Relaxed point defects in Zr5Sn4 (P63/mcm)

Each is one defect in a periodic cell, named by the atoms that it adds and removes. Nearby atoms may have rearranged, and its site needn't be the most stable one. Unless it was free, the lattice is the bulk crystal's, which may come from another functional.

One Zr vacancy (Sn24Zr29), relaxed in r2SCAN:
53
Lattice="8.825 0 -5.9573 -4.4125 7.6427 -5.9573 4.4125 7.6427 5.9573" pbc="T T T"
Sn 4.682 7.643 -8.965
Sn -1.007 7.643 -7.472
Sn 7.11 2.936 -7.427
Zr 5.612 5.473 -7.375
Zr 1.964 7.643 -7.447
Zr 5.612 9.813 -7.375
Sn 7.11 12.349 -7.427
Zr 4.406 2.548 -5.951
Zr 8.816 5.095 -5.958
Zr 8.816 10.191 -5.958
Zr 4.406 12.737 -5.951
Sn -4.099 7.643 -5.882
Sn 4.386 7.643 -5.931
Zr 7.633 2.046 -4.464
Sn 1.701 2.948 -4.482
Zr 3.164 5.495 -4.466
Sn 0.84 7.643 -4.485
Sn 9.792 7.643 -4.457
Zr 3.164 9.79 -4.466
Sn 1.701 12.338 -4.482
Zr 7.633 13.239 -4.464
Sn 6.143 4.647 -4.446
Zr 6.85 7.643 -4.429
Sn 6.143 10.638 -4.446
Zr 4.394 2.546 -2.972
Zr 0.008 5.06 -2.971
Zr 8.841 5.081 -2.977
Sn 4.366 7.643 -2.98
Zr 0.008 10.225 -2.971
Zr 8.841 10.204 -2.977
Zr 4.394 12.74 -2.972
Zr 1.204 2.148 -1.547
Sn 7.105 2.958 -1.5
Sn 2.691 4.698 -1.491
Zr 5.657 5.527 -1.496
Zr 1.887 7.643 -1.523
Sn 7.88 7.643 -1.507
Zr 5.657 9.759 -1.496
Sn 2.691 10.588 -1.491
Sn 7.105 12.327 -1.5
Zr 1.204 13.138 -1.547
Sn -1.052 7.643 -1.449
Zr 10.858 7.643 -1.425
Zr 4.435 2.588 -0.014
Sn 4.377 7.643 -0.008
Zr 4.435 12.698 -0.014
Zr 6.892 7.643 1.442
Sn 1.708 2.884 1.485
Zr 3.141 5.503 1.489
Sn 9.835 7.643 1.514
Zr 3.141 9.783 1.489
Sn 1.708 12.401 1.485
Sn 4.414 7.643 2.944

One Sn vacancy (Sn23Zr30), relaxed in r2SCAN:
53
Lattice="8.825 0 -5.9573 -4.4125 7.6427 -5.9573 4.4125 7.6427 5.9573" pbc="T T T"
Sn 4.413 7.643 -8.972
Sn 7.135 2.927 -7.44
Zr 5.655 5.491 -7.434
Sn -1.032 7.643 -7.44
Zr 1.928 7.643 -7.434
Zr 5.655 9.795 -7.434
Sn 7.135 12.358 -7.44
Zr 4.395 2.557 -5.957
Zr 0.017 5.085 -5.957
Sn 4.413 7.643 -5.979
Zr 7.638 2.057 -4.537
Sn 6.142 4.647 -4.459
Zr 3.179 5.507 -4.478
Zr -2.038 7.643 -4.537
Sn 0.953 7.643 -4.459
Zr 6.879 7.643 -4.478
Zr 3.179 9.778 -4.478
Sn 6.142 10.639 -4.459
Zr 7.638 13.229 -4.537
Sn 1.704 2.951 -4.438
Sn 9.83 7.643 -4.438
Sn 1.704 12.334 -4.438
Zr 4.413 2.532 -2.979
Zr -0.013 5.088 -2.979
Zr 8.838 5.088 -2.979
Sn 4.413 7.643 -2.979
Zr -0.013 10.198 -2.979
Zr 8.838 10.198 -2.979
Zr 4.413 12.753 -2.979
Sn 7.121 2.951 -1.519
Sn 2.683 4.647 -1.498
Zr 5.646 5.507 -1.479
Sn -1.005 7.643 -1.519
Zr 1.946 7.643 -1.479
Sn 7.872 7.643 -1.498
Zr 5.646 9.778 -1.479
Sn 2.683 10.639 -1.498
Sn 7.121 12.334 -1.519
Zr 1.187 2.057 -1.42
Zr 10.863 7.643 -1.42
Zr 1.187 13.229 -1.42
Zr 4.43 2.557 0
Zr 0 5.115 0
Zr 8.808 5.085 0
Sn 4.413 7.643 0.022
Zr 0 10.171 0
Sn 1.69 2.927 1.483
Zr 3.17 5.491 1.477
Zr 6.897 7.643 1.477
Sn 9.857 7.643 1.483
Zr 3.17 9.795 1.477
Sn 1.69 12.358 1.483
Sn 4.413 7.643 3.014
